Relaxed point defects in SrPd2As2 (I4/mmm)

Each is one defect in a periodic cell, named by the atoms that it adds and removes. Nearby atoms may have rearranged, and its site needn't be the most stable one. Unless it was free, the lattice is the bulk crystal's, which may come from another functional.

One interstitial H atom (As16HPd16Sr8), relaxed in PBEsol with the lattice free:
41
Lattice="-8.726 0.0006 -0.0003 -0.0006 -8.7089 0.0003 0.0002 0.0003 10.2354" pbc="T T T"
Sr -4.378 -4.356 0.008
Sr -0.001 -4.356 0.01
Sr -8.709 -0.001 0.009
Sr -4.394 -0.001 0.01
As -6.554 -6.549 1.287
As -2.191 -6.513 1.251
As -6.553 -2.164 1.287
As -2.19 -2.198 1.25
Pd -2.187 -0.001 2.456
Pd -4.372 -6.533 2.564
Pd -0.011 -6.535 2.564
Pd -6.548 -4.357 2.56
Pd -2.188 -4.355 2.568
Pd -4.371 -2.178 2.564
Pd -0.01 -2.175 2.564
Pd -6.552 -0.003 2.729
As -4.257 -0.001 3.832
As -0.119 0 3.836
As -4.368 -4.355 3.859
As -0.006 -4.355 3.856
H -6.552 -0.001 4.376
Sr -2.189 -6.512 5.13
Sr -2.189 -2.199 5.13
Sr -6.552 -6.463 5.15
Sr -6.551 -2.249 5.15
As -4.371 -4.356 6.41
As -0.011 -4.356 6.407
As -4.371 -0.002 6.394
As -0.003 -0.002 6.397
Pd -4.373 -6.543 7.69
Pd -0.004 -6.541 7.69
Pd -6.557 -4.355 7.722
Pd -2.191 -4.355 7.691
Pd -4.373 -2.17 7.69
Pd -0.003 -2.172 7.69
Pd -6.548 0 7.664
Pd -2.188 -0.001 7.655
As -6.551 -6.54 8.982
As -2.188 -6.538 8.958
As -6.551 -2.169 8.982
As -2.188 -2.172 8.958
